Relaxed structures from a DFT study of these cases:
- pentakis(dimethylamido)tantalum adsorbed on a full inhibitor layer of bis(dimethylamino)dimethylsilane (bound by SiMe2(NMe2)2 → SiC6H17N2* + ½ H2; 1.9 per nm²) on bare Ru(0001)
- the reaction Ta(NMe2)5 → C10H29N5Ta* + H* (by C-H scission; Ta(NMe2)5 = pentakis(dimethylamido)tantalum) at a full inhibitor layer of bis(dimethylamino)dimethylsilane (bound by SiMe2(NMe2)2 → SiC6H17N2* + ½ H2; 1.9 per nm²) on bare Ru(0001)
- the reaction Ta(NMe2)5 → Ta(NMe2)4* + NMe2* (Ta(NMe2)5 = pentakis(dimethylamido)tantalum) at a full inhibitor layer of bis(dimethylamino)dimethylsilane (bound by SiMe2(NMe2)2 → SiC6H17N2* + ½ H2; 1.9 per nm²) on bare Ru(0001)
- the reaction [C6H17N2Si]* + Ta(NMe2)5 → NMe2* + [C6H17N2Si]Ta(NMe2)4* (Ta(NMe2)5 = pentakis(dimethylamido)tantalum) at a full inhibitor layer of bis(dimethylamino)dimethylsilane (bound by SiMe2(NMe2)2 → SiC6H17N2* + ½ H2; 1.9 per nm²) on bare Ru(0001)
- pentakis(dimethylamido)tantalum adsorbed on a full inhibitor layer of bis(dimethylamino)dimethylsilane (bound by SiMe2(NMe2)2 → SiC6H17N2* + ½ H2; 1.9 per nm²), less one molecule per cell, on bare Ru(0001)
- the reaction Ta(NMe2)5 → C10H29N5Ta* + H* (by C-H scission; Ta(NMe2)5 = pentakis(dimethylamido)tantalum) at a full inhibitor layer of bis(dimethylamino)dimethylsilane (bound by SiMe2(NMe2)2 → SiC6H17N2* + ½ H2; 1.9 per nm²), less one molecule per cell, on bare Ru(0001)
- the reaction Ta(NMe2)5 → Ta(NMe2)4* + NMe2* (Ta(NMe2)5 = pentakis(dimethylamido)tantalum) at a full inhibitor layer of bis(dimethylamino)dimethylsilane (bound by SiMe2(NMe2)2 → SiC6H17N2* + ½ H2; 1.9 per nm²), less one molecule per cell, on bare Ru(0001)
- the reaction [C6H17N2Si]* + Ta(NMe2)5 → NMe2* + [C6H17N2Si]Ta(NMe2)4* (Ta(NMe2)5 = pentakis(dimethylamido)tantalum) at a full inhibitor layer of bis(dimethylamino)dimethylsilane (bound by SiMe2(NMe2)2 → SiC6H17N2* + ½ H2; 1.9 per nm²), less one molecule per cell, on bare Ru(0001)

They can include metastable forms and reference structures, such as a clean host or a free molecule. Learned potentials proposed many of the starting structures, and made any amorphous part.

A slab (C28H81N11Ru100Si3Ta), relaxed in r2SCAN+rVV10 with the first 50 atoms held:
224
Lattice="13.485 0 0 -6.7425 11.6784 0 0 0 30" pbc="T T F"
Ru 0 1.557 6
Ru 2.697 1.557 6
Ru 5.394 1.557 6
Ru 8.091 1.557 6
Ru 10.788 1.557 6
Ru -1.349 3.893 6
Ru 1.348 3.893 6
Ru 4.045 3.893 6
Ru 6.742 3.893 6
Ru 9.439 3.893 6
Ru -2.697 6.229 6
Ru 0 6.229 6
Ru 2.697 6.229 6
Ru 5.394 6.229 6
Ru 8.091 6.229 6
Ru -4.046 8.564 6
Ru -1.349 8.564 6
Ru 1.348 8.564 6
Ru 4.045 8.564 6
Ru 6.742 8.564 6
Ru -5.394 10.9 6
Ru -2.697 10.9 6
Ru 0 10.9 6
Ru 2.697 10.9 6
Ru 5.394 10.9 6
Ru 1.348 0.779 8.126
Ru 4.045 0.779 8.126
Ru 6.742 0.779 8.126
Ru 9.439 0.779 8.126
Ru 12.136 0.779 8.126
Ru 0 3.114 8.126
Ru 2.697 3.114 8.126
Ru 5.394 3.114 8.126
Ru 8.091 3.114 8.126
Ru 10.788 3.114 8.126
Ru -1.349 5.45 8.126
Ru 1.348 5.45 8.126
Ru 4.045 5.45 8.126
Ru 6.742 5.45 8.126
Ru 9.439 5.45 8.126
Ru -2.697 7.786 8.126
Ru 0 7.786 8.126
Ru 2.697 7.786 8.126
Ru 5.394 7.786 8.126
Ru 8.091 7.786 8.126
Ru -4.046 10.121 8.126
Ru -1.349 10.121 8.126
Ru 1.348 10.121 8.126
Ru 4.045 10.121 8.126
Ru 6.742 10.121 8.126
Ru 5.394 1.549 10.246
Ru 2.687 1.551 10.241
Ru 8.091 1.561 10.245
Ru 10.784 1.551 10.247
Ru -1.329 3.895 10.246
Ru 9.422 3.89 10.242
Ru 0.003 6.224 10.225
Ru 6.741 8.549 10.249
Ru -4.064 8.552 10.244
Ru -1.343 8.572 10.243
Ru 1.337 8.575 10.25
Ru 4.048 8.571 10.232
Ru 0.001 10.894 10.237
Ru 2.694 10.903 10.243
Ru 0.001 1.565 10.259
Ru 1.338 3.886 10.261
Ru 4.058 3.893 10.257
Ru 6.734 3.895 10.272
Ru -2.682 6.22 10.256
Ru 2.712 6.216 10.26
Ru 5.4 6.223 10.292
Ru 8.079 6.229 10.272
Ru -5.395 10.906 10.25
Ru -2.679 10.895 10.259
Ru 5.377 10.906 10.251
Ru 6.763 0.744 12.28
Ru 1.368 0.768 12.283
Ru 4.026 0.769 12.278
Ru 9.419 0.761 12.293
Ru 12.121 0.775 12.292
Ru 2.672 3.092 12.268
Ru 8.099 3.068 12.281
Ru 10.759 3.128 12.285
Ru -1.359 5.408 12.333
Ru 1.32 5.461 12.281
Ru 9.442 5.478 12.282
Ru -2.701 7.802 12.298
Ru 0.028 7.763 12.286
Ru 2.635 7.773 12.266
Ru 8.075 7.781 12.293
Ru -4.049 10.123 12.31
Ru 1.327 10.118 12.294
Ru 4.058 10.099 12.349
Ru 6.775 10.139 12.267
Ru 5.406 3.046 12.365
Ru 0.022 3.076 12.42
Ru 4.01 5.427 12.355
Ru 6.765 5.447 12.407
Ru 5.345 7.866 12.359
Ru -1.376 10.091 12.402
H 10.541 3.7 14.108
C -2.365 4.708 14.069
H -2.751 8.218 14.131
N 4.676 9.1 14.116
C -2.568 9.372 14.066
H -3.65 9.791 14.144
H -3.129 5.421 14.429
H 6.562 10.079 14.401
H 12.907 0.76 14.457
H 3.253 2.704 14.545
C 3.815 5.345 14.499
H 2.76 8.228 14.479
H 11.365 1.662 14.615
N 5.357 2.809 14.622
H 4.066 1.127 14.653
H -0.347 6.94 14.666
H 6.28 0.935 14.77
N -0.33 2.813 14.824
H 8.352 3.944 14.758
H 2.89 4.844 14.804
N 6.779 5.375 14.751
H 0.228 10.183 14.751
H 7.406 2.28 14.913
H 3.752 6.357 14.896
H 7.506 7.347 14.854
C 12.386 1.573 15
H 1.463 1.758 15.047
C 4.087 2.173 15.001
H 5.753 7.203 14.971
C 3.571 8.762 15
C 5.653 9.778 14.955
C 6.41 1.944 15.186
Si 5.274 4.508 15.182
C 7.994 4.789 15.347
H 8.772 5.551 15.349
H 1.293 6.707 15.284
C 6.69 6.747 15.282
H 1.562 3.494 15.438
Si -1.227 4.254 15.441
H 3.128 9.676 15.415
H 5.22 10.684 15.398
C 0.945 2.602 15.515
C 0.231 6.703 15.566
H -5.098 9.69 15.638
H 3.909 8.135 15.845
H 5.993 9.133 15.781
C 0.408 10.198 15.832
Si -2.358 9.54 15.939
H 12.339 1.276 16.058
H 3.958 2.156 16.092
N -0.179 5.432 16.117
H 1.145 9.417 16.064
H 0.865 11.168 16.081
H -5.505 11.295 16.23
H 6.317 1.873 16.281
H -2.27 7.053 16.316
H 0.063 7.501 16.302
H 7.829 4.477 16.388
H 6.785 6.755 16.379
H -3.926 7.657 16.387
C -4.907 10.399 16.446
H 10.38 3.018 16.51
N -3.499 10.723 16.527
H 0.788 2.362 16.581
N -0.814 9.979 16.564
C -2.892 7.88 16.668
H 3.664 11.54 16.849
C 11.186 3.658 16.878
C 5.213 4.422 17.073
H 10.728 4.536 17.346
H 1.532 5.176 17.328
H 4.246 4.016 17.382
C 0.435 5.203 17.408
H -5.291 9.955 17.384
H 2.894 0.867 17.501
H 5.992 3.821 17.549
H 5.272 5.43 17.488
H 4.56 0.272 17.593
C -3.229 11.644 17.604
H -1.774 3.103 17.659
H 2.956 7.163 17.678
H 5.986 11.38 17.723
H 0.112 4.26 17.849
H 5.316 7.812 17.797
H -2.849 7.885 17.762
C 10.055 0.132 17.853
H 9.951 1.223 17.892
C -0.566 9.828 17.98
H 2.32 11.37 17.986
H 0.174 6.01 18.11
H 0.108 8.978 18.186
H -0.082 10.726 18.393
H -1.491 9.667 18.536
H -3.456 11.216 18.598
C 12.336 0.08 18.676
H 12.41 1.175 18.652
C 2.901 7.227 18.774
C 5.23 7.847 18.891
N 4.22 11.335 18.893
H 1.888 7.531 19.042
H 3.075 6.216 19.169
H 5.549 6.875 19.291
N 3.87 8.165 19.305
H 5.935 8.601 19.258
H 6.237 11.392 19.479
Ta 3.645 9.931 20.139
H 7.055 0.143 20.36
H 8.713 0.764 20.389
N 1.808 10.372 20.716
H -0.052 9.377 20.821
C 8.033 0.046 20.851
H 1.35 8.391 21.262
C 0.922 9.396 21.328
N 4.896 9.947 21.673
H 11.562 0.368 21.791
H 7.901 0.323 21.906
H 5.159 7.875 21.868
C 5.215 11.194 22.35
C 5.427 8.797 22.384
H 6.523 8.849 22.448
H 0.744 9.62 22.389
H 6.303 11.327 22.434
H 5.041 8.742 23.411
H 4.796 11.225 23.365

A slab (C18H51N6Ru100Si3), relaxed in r2SCAN+rVV10 with the first 50 atoms held:
178
Lattice="13.485 0 0 -6.7425 11.6784 0 0 0 25" pbc="T T F"
Ru 0 1.557 6
Ru 2.697 1.557 6
Ru 5.394 1.557 6
Ru 8.091 1.557 6
Ru 10.788 1.557 6
Ru -1.349 3.893 6
Ru 1.348 3.893 6
Ru 4.045 3.893 6
Ru 6.742 3.893 6
Ru 9.439 3.893 6
Ru -2.697 6.229 6
Ru 0 6.229 6
Ru 2.697 6.229 6
Ru 5.394 6.229 6
Ru 8.091 6.229 6
Ru -4.046 8.564 6
Ru -1.349 8.564 6
Ru 1.348 8.564 6
Ru 4.045 8.564 6
Ru 6.742 8.564 6
Ru -5.394 10.9 6
Ru -2.697 10.9 6
Ru 0 10.9 6
Ru 2.697 10.9 6
Ru 5.394 10.9 6
Ru 1.348 0.779 8.126
Ru 4.045 0.779 8.126
Ru 6.742 0.779 8.126
Ru 9.439 0.779 8.126
Ru 12.136 0.779 8.126
Ru 0 3.114 8.126
Ru 2.697 3.114 8.126
Ru 5.394 3.114 8.126
Ru 8.091 3.114 8.126
Ru 10.788 3.114 8.126
Ru -1.349 5.45 8.126
Ru 1.348 5.45 8.126
Ru 4.045 5.45 8.126
Ru 6.742 5.45 8.126
Ru 9.439 5.45 8.126
Ru -2.697 7.786 8.126
Ru 0 7.786 8.126
Ru 2.697 7.786 8.126
Ru 5.394 7.786 8.126
Ru 8.091 7.786 8.126
Ru -4.046 10.121 8.126
Ru -1.349 10.121 8.126
Ru 1.348 10.121 8.126
Ru 4.045 10.121 8.126
Ru 6.742 10.121 8.126
Ru 2.688 1.553 10.244
Ru 8.089 1.56 10.242
Ru 0 6.225 10.235
Ru 2.703 6.221 10.25
Ru -4.059 8.556 10.24
Ru -1.338 8.575 10.247
Ru 4.04 8.567 10.25
Ru 6.745 8.571 10.244
Ru -5.406 10.904 10.246
Ru 0.001 10.9 10.235
Ru -0.002 1.563 10.261
Ru 5.395 1.555 10.252
Ru 10.785 1.551 10.253
Ru -1.331 3.892 10.253
Ru 1.336 3.888 10.26
Ru 4.054 3.892 10.255
Ru 6.734 3.899 10.27
Ru 9.42 3.889 10.25
Ru -2.684 6.221 10.259
Ru 5.395 6.217 10.253
Ru 8.082 6.229 10.265
Ru 1.343 8.57 10.258
Ru -2.68 10.902 10.259
Ru 2.697 10.897 10.254
Ru 5.386 10.897 10.259
Ru 6.754 0.747 12.281
Ru 12.122 0.742 12.305
Ru 1.367 0.757 12.285
Ru 4.03 0.787 12.289
Ru 9.414 0.765 12.294
Ru 2.679 3.082 12.269
Ru 8.096 3.082 12.285
Ru 10.753 3.128 12.293
Ru -1.375 5.401 12.339
Ru 3.996 5.45 12.337
Ru 1.324 5.461 12.283
Ru 9.435 5.472 12.288
Ru -2.698 7.802 12.297
Ru 0.033 7.765 12.293
Ru 2.668 7.799 12.288
Ru 5.383 7.827 12.279
Ru 8.074 7.806 12.276
Ru -4.053 10.126 12.31
Ru 1.354 10.118 12.306
Ru 4.025 10.113 12.311
Ru 6.731 10.118 12.296
Ru 0.018 3.071 12.425
Ru 5.403 3.083 12.371
Ru 6.745 5.489 12.395
Ru -1.393 10.105 12.394
C -2.354 4.674 14.108
H -2.739 8.234 14.133
C -2.577 9.389 14.053
H -3.663 9.789 14.145
H 10.579 3.657 14.159
H 12.872 0.705 14.475
C 3.695 5.428 14.469
H 10.365 5.356 14.515
H 5.355 7.487 14.524
N 5.472 3.018 14.63
H -0.505 6.986 14.556
H 11.377 1.678 14.65
H 7.59 2.779 14.708
N 6.61 5.752 14.69
H 7.096 7.809 14.717
H 0.144 10.554 14.683
H 4.415 1.188 14.783
H 6.655 1.297 14.828
H 3.403 2.639 14.761
N -0.276 2.778 14.764
H 2.809 4.852 14.756
H 1.515 1.693 14.934
H 3.534 6.442 14.856
C 12.404 1.561 15.002
H 1.202 6.984 15.039
C 6.275 7.155 15.03
C 4.334 2.226 15.137
C 6.682 2.348 15.138
H 8.61 6.217 15.062
H 8.261 4.492 15.153
Si 5.222 4.719 15.168
H 1.642 3.429 15.314
C 1.019 2.544 15.414
Si -1.108 4.258 15.411
C 7.877 5.479 15.396
C 0.179 6.805 15.397
H -5.121 10.006 15.533
H 1.197 9.579 15.718
C 0.418 10.356 15.724
N 0.012 5.461 15.909
Si -2.321 9.597 15.924
H 12.381 1.294 16.067
H 6.124 7.28 16.113
H 0.872 11.27 16.136
H 4.322 2.208 16.234
H 6.734 2.385 16.236
H -0.046 7.545 16.174
H -2.342 7.112 16.333
H -3.96 7.81 16.419
C -4.847 10.56 16.435
H -5.416 11.496 16.412
H 0.892 2.311 16.484
H 7.757 5.574 16.483
N -0.739 9.954 16.49
N -3.42 10.837 16.478
H 10.627 3.041 16.719
C -2.913 7.975 16.686
C -2.023 3.704 16.963
H 1.819 5.465 16.994
C 5.212 4.675 17.054
C 0.745 5.303 17.155
H -5.191 9.985 17.312
H 4.303 4.183 17.407
H 6.064 4.166 17.512
H -2.434 4.591 17.455
H 5.186 5.693 17.451
H 4.714 0.233 17.619
H 3.073 0.903 17.615
H 0.617 4.307 17.577
C -3.087 11.651 17.629
H -1.402 3.184 17.697
H -2.862 7.985 17.778
H 0.407 6.034 17.905
C -0.402 9.717 17.88
H 0.339 8.908 17.983
H 0.034 10.616 18.335
H -1.28 9.444 18.466
H -3.311 11.151 18.588

A slab (C18H51N6Ru100Si3), relaxed in r2SCAN+rVV10 with the first 50 atoms held:
178
Lattice="13.485 0 0 -6.7425 11.6784 0 0 0 25" pbc="T T F"
Ru 0 1.557 6
Ru 2.697 1.557 6
Ru 5.394 1.557 6
Ru 8.091 1.557 6
Ru 10.788 1.557 6
Ru -1.349 3.893 6
Ru 1.348 3.893 6
Ru 4.045 3.893 6
Ru 6.742 3.893 6
Ru 9.439 3.893 6
Ru -2.697 6.229 6
Ru 0 6.229 6
Ru 2.697 6.229 6
Ru 5.394 6.229 6
Ru 8.091 6.229 6
Ru -4.046 8.564 6
Ru -1.349 8.564 6
Ru 1.348 8.564 6
Ru 4.045 8.564 6
Ru 6.742 8.564 6
Ru -5.394 10.9 6
Ru -2.697 10.9 6
Ru 0 10.9 6
Ru 2.697 10.9 6
Ru 5.394 10.9 6
Ru 1.348 0.779 8.126
Ru 4.045 0.779 8.126
Ru 6.742 0.779 8.126
Ru 9.439 0.779 8.126
Ru 12.136 0.779 8.126
Ru 0 3.114 8.126
Ru 2.697 3.114 8.126
Ru 5.394 3.114 8.126
Ru 8.091 3.114 8.126
Ru 10.788 3.114 8.126
Ru -1.349 5.45 8.126
Ru 1.348 5.45 8.126
Ru 4.045 5.45 8.126
Ru 6.742 5.45 8.126
Ru 9.439 5.45 8.126
Ru -2.697 7.786 8.126
Ru 0 7.786 8.126
Ru 2.697 7.786 8.126
Ru 5.394 7.786 8.126
Ru 8.091 7.786 8.126
Ru -4.046 10.121 8.126
Ru -1.349 10.121 8.126
Ru 1.348 10.121 8.126
Ru 4.045 10.121 8.126
Ru 6.742 10.121 8.126
Ru 2.697 1.555 10.239
Ru 5.397 1.561 10.249
Ru 8.092 1.555 10.237
Ru 0.006 6.222 10.248
Ru -4.054 8.565 10.227
Ru -1.36 8.569 10.236
Ru 6.745 8.565 10.248
Ru -2.692 10.898 10.248
Ru -0.001 10.892 10.248
Ru 2.696 10.896 10.242
Ru 5.395 10.902 10.247
Ru -0.009 1.556 10.272
Ru 10.803 1.558 10.256
Ru -1.343 3.876 10.28
Ru 1.343 3.888 10.252
Ru 4.065 3.891 10.269
Ru 6.733 3.9 10.271
Ru 9.45 3.89 10.26
Ru -2.71 6.242 10.256
Ru 2.702 6.221 10.253
Ru 5.398 6.217 10.253
Ru 8.09 6.232 10.26
Ru 1.357 8.561 10.25
Ru 4.044 8.559 10.259
Ru -5.397 10.907 10.251
Ru 1.383 0.748 12.28
Ru 6.753 0.722 12.28
Ru 4.046 0.765 12.282
Ru 9.403 0.758 12.271
Ru 2.71 3.087 12.267
Ru 8.109 3.112 12.269
Ru -1.36 5.472 12.288
Ru 1.363 5.452 12.279
Ru 9.419 5.46 12.288
Ru -0.004 7.79 12.301
Ru 2.688 7.801 12.296
Ru 5.385 7.816 12.285
Ru 8.136 7.816 12.275
Ru -4.054 10.128 12.306
Ru 1.355 10.123 12.298
Ru 4.028 10.078 12.277
Ru 6.751 10.102 12.285
Ru -1.331 10.161 12.291
Ru 12.12 0.719 12.391
Ru 0.033 3.1 12.386
Ru 5.415 3.07 12.39
Ru 10.766 3.124 12.369
Ru 4.016 5.442 12.358
Ru 6.77 5.497 12.383
Ru -2.658 7.784 12.374
C -1.48 7.251 14.086
H -0.347 7.466 14.145
H -1.536 6.134 14.256
H 7.828 3.11 14.412
C 10.684 3.264 14.528
C 3.813 5.282 14.509
H 5.276 7.398 14.472
H 9.752 0.771 14.558
H 1.362 1.245 14.597
H 6.988 7.899 14.626
H -4.301 10.089 14.553
N 11.881 0.571 14.682
H 7.182 1.486 14.747
H 2.194 2.777 14.72
N 0.13 2.98 14.677
N 5.729 3.01 14.684
N 6.7 5.808 14.669
H -2.569 10.467 14.732
H 3.609 10.784 14.699
H 3.038 4.562 14.783
H 1.009 4.908 14.753
H 4.865 1.101 14.88
H 9.744 2.885 14.937
H 10.761 4.307 14.853
H 3.499 6.239 14.942
H 5.785 10.271 14.932
C 10.51 0.136 15.039
C 7.086 2.549 14.999
H 8.677 6.458 14.961
C 6.235 7.181 14.972
C 1.32 2.228 15.076
H 8.471 4.72 15.147
H -6.409 11.451 15.09
Si 12.052 2.281 15.204
Si 5.39 4.7 15.197
H 1.385 8.948 15.248
C 0.263 4.317 15.297
H -0.682 4.847 15.253
C 8.008 5.679 15.347
C -3.464 10.183 15.291
C 6.034 11.263 15.327
C 4.825 2.072 15.385
H 3.805 2.435 15.361
Si -1.87 7.988 15.809
H 0.87 7.384 15.883
H -0.132 10.996 15.85
N -3.27 8.968 16.027
H -3.733 11.025 15.951
H 10.349 0.17 16.127
H 7.329 2.684 16.065
H 6.084 7.328 16.052
C 0.855 8.459 16.083
H 1.389 2.112 16.169
N -0.499 8.95 16.241
H 0.574 4.23 16.347
H 5.133 1.946 16.432
H 7.9 5.813 16.432
H 8.158 8.712 16.382
H 5.893 11.258 16.417
C -0.521 10.338 16.644
H -2.757 5.792 16.685
C -4.371 8.694 16.922
H -1.534 10.654 16.89
C -2.029 6.546 17
H 1.432 8.63 17.003
C 12.115 2.262 17.09
C 5.437 4.674 17.083
H -1.059 6.052 17.089
H -4.272 7.717 17.391
H -0.489 1.77 17.512
H 11.236 1.759 17.499
H -1.392 3.287 17.468
H 4.553 4.157 17.465
H 6.316 4.184 17.51
H 5.403 5.69 17.484
H 0.103 10.487 17.536
H -4.432 9.451 17.719
H -2.299 6.893 18

A slab (C28H81N11Ru100Si3Ta), relaxed in r2SCAN+rVV10 with the first 50 atoms held:
224
Lattice="13.485 0 0 -6.7425 11.6784 0 0 0 30" pbc="T T F"
Ru 0 1.557 6
Ru 2.697 1.557 6
Ru 5.394 1.557 6
Ru 8.091 1.557 6
Ru 10.788 1.557 6
Ru -1.349 3.893 6
Ru 1.348 3.893 6
Ru 4.045 3.893 6
Ru 6.742 3.893 6
Ru 9.439 3.893 6
Ru -2.697 6.229 6
Ru 0 6.229 6
Ru 2.697 6.229 6
Ru 5.394 6.229 6
Ru 8.091 6.229 6
Ru -4.046 8.564 6
Ru -1.349 8.564 6
Ru 1.348 8.564 6
Ru 4.045 8.564 6
Ru 6.742 8.564 6
Ru -5.394 10.9 6
Ru -2.697 10.9 6
Ru 0 10.9 6
Ru 2.697 10.9 6
Ru 5.394 10.9 6
Ru 1.348 0.779 8.126
Ru 4.045 0.779 8.126
Ru 6.742 0.779 8.126
Ru 9.439 0.779 8.126
Ru 12.136 0.779 8.126
Ru 0 3.114 8.126
Ru 2.697 3.114 8.126
Ru 5.394 3.114 8.126
Ru 8.091 3.114 8.126
Ru 10.788 3.114 8.126
Ru -1.349 5.45 8.126
Ru 1.348 5.45 8.126
Ru 4.045 5.45 8.126
Ru 6.742 5.45 8.126
Ru 9.439 5.45 8.126
Ru -2.697 7.786 8.126
Ru 0 7.786 8.126
Ru 2.697 7.786 8.126
Ru 5.394 7.786 8.126
Ru 8.091 7.786 8.126
Ru -4.046 10.121 8.126
Ru -1.349 10.121 8.126
Ru 1.348 10.121 8.126
Ru 4.045 10.121 8.126
Ru 6.742 10.121 8.126
Ru 2.692 1.558 10.244
Ru 5.393 1.56 10.242
Ru 8.09 1.557 10.233
Ru 9.449 3.89 10.248
Ru 0 6.23 10.25
Ru 5.396 6.22 10.248
Ru 8.09 6.234 10.25
Ru -4.051 8.564 10.231
Ru -1.365 8.565 10.248
Ru 6.744 8.566 10.248
Ru -5.395 10.907 10.242
Ru -2.696 10.897 10.248
Ru 2.698 10.894 10.24
Ru 5.395 10.905 10.248
Ru -0.009 1.559 10.275
Ru 10.807 1.56 10.253
Ru -1.337 3.88 10.272
Ru 1.35 3.888 10.256
Ru 4.062 3.89 10.263
Ru 6.735 3.897 10.261
Ru -2.703 6.248 10.261
Ru 2.705 6.22 10.257
Ru 1.349 8.552 10.261
Ru 4.044 8.563 10.254
Ru -0.001 10.896 10.252
Ru 6.741 0.748 12.291
Ru 1.39 0.753 12.286
Ru 4.031 0.75 12.286
Ru 9.414 0.772 12.272
Ru 2.696 3.092 12.271
Ru 8.11 3.115 12.261
Ru 10.757 3.13 12.345
Ru -1.35 5.458 12.274
Ru 1.35 5.474 12.28
Ru 9.427 5.458 12.274
Ru 0.015 7.802 12.298
Ru 2.686 7.798 12.309
Ru 5.385 7.821 12.277
Ru 8.123 7.822 12.272
Ru -4.052 10.133 12.294
Ru -1.356 10.142 12.295
Ru 1.367 10.1 12.316
Ru 4.043 10.075 12.286
Ru 6.753 10.102 12.284
Ru 12.122 0.734 12.381
Ru 0.047 3.111 12.405
Ru 5.427 3.074 12.373
Ru 4.026 5.45 12.361
Ru 6.771 5.477 12.362
Ru -2.681 7.801 12.409
H 1.334 11.639 13.381
C -1.978 7.41 14.429
C 10.572 3.238 14.485
C 3.875 5.406 14.52
H -2.205 6.332 14.526
H -0.861 7.464 14.484
H 5.607 7.455 14.538
N 6.801 5.689 14.619
N 11.963 0.633 14.672
H 4.469 1.197 14.749
H 7.678 2.66 14.698
N 5.582 2.977 14.658
N 0.03 3.134 14.731
H 8.867 6.018 14.733
H 7.369 7.716 14.659
H -0.577 9.736 14.708
H 3.818 10.732 14.673
H 9.831 0.653 14.799
H 1.58 1.681 14.831
H 3.518 2.668 14.756
H 9.652 2.767 14.843
H 3.008 4.818 14.833
H -0.93 5.02 14.842
H 0.831 5.09 14.808
H 0.507 0.04 14.858
H 6.703 1.221 14.906
H 10.56 4.267 14.857
H 3.698 6.42 14.891
H 6.069 10.418 14.875
H 8.381 4.34 15.025
C 6.536 7.088 14.997
H -3.961 9.92 14.952
C 10.683 0.049 15.121
C 4.421 2.219 15.146
C 6.772 2.28 15.17
Si 11.98 2.346 15.186
C -0.028 4.532 15.2
Si 5.415 4.691 15.163
C 8.114 5.37 15.205
C 6.266 11.439 15.227
H 1.861 8.845 15.304
H -1.62 11.038 15.298
C 1.202 2.536 15.395
H 1.982 3.292 15.431
H 4.031 8.704 15.545
H 7.896 9.614 15.536
C -0.9 10.268 15.61
C -4.544 9.68 15.85
H -0.01 10.785 16.004
H 6.461 7.185 16.09
Si -2.449 7.997 16.133
H 4.387 2.17 16.246
H 3.927 11.624 16.216
H 6.854 2.371 16.264
H -0.01 4.579 16.296
H 8.127 5.577 16.284
H 6.258 11.444 16.329
H 0.984 2.242 16.431
N -4.106 8.43 16.434
C 1.705 8.763 16.384
C 4.052 8.542 16.628
N -1.443 9.354 16.586
H -4.455 10.529 16.553
H 4.456 7.544 16.82
H 0.69 8.762 16.78
H 1.99 6.307 16.91
C 11.909 2.352 17.079
C 5.553 4.656 17.057
H -2.679 5.721 17.144
H 4.711 9.285 17.091
H -1.026 6.333 17.249
N 2.713 8.622 17.195
H 10.921 2.009 17.4
H -1.473 3.378 17.444
H 6.567 4.488 17.431
C -2.078 6.612 17.352
H 4.916 3.876 17.481
H 2.802 4.867 17.54
H 5.198 5.602 17.474
H 7.591 8.168 17.497
H -0.832 1.742 17.596
H 9.175 0.018 17.682
C 8.677 8.139 17.66
H -2.438 10.88 17.689
C 2.118 5.687 17.795
C -1.761 10.022 17.831
H 1.146 5.223 18.028
H 8.928 7.147 18.038
H -0.85 10.406 18.313
H -2.245 6.892 18.395
H 4.794 11.505 18.383
H -4.598 8.874 18.46
H -2.24 9.333 18.531
H 1.198 10.869 18.635
C 2.17 11.362 18.696
N 2.592 6.447 18.935
H 5.409 6.891 19.143
H 8.798 0.585 19.316
Ta 2.797 8.448 19.304
N 3.168 10.469 19.255
C 4.442 11.149 19.362
H 0.206 6.885 19.622
H 3.503 4.742 19.799
H 5.202 10.485 19.771
H 11.109 0.362 20.004
H 6.457 8.013 20.03
C 2.77 5.523 20.05
C 5.553 7.392 20.1
H -0.916 8.164 20.106
H 1.825 5.013 20.29
C 0.035 7.676 20.348
N 1.117 8.654 20.324
N 4.394 8.19 20.444
H 3.111 6.043 20.946
H 5.741 6.619 20.86
H -0.127 10.232 20.961
C 0.818 9.746 21.24
H 1.61 10.49 21.225
H -0.065 7.228 21.346
C 4.519 8.792 21.757
H 5.428 9.405 21.832
H 3.664 9.434 21.971
H 0.702 9.369 22.265
H 4.577 8.02 22.537
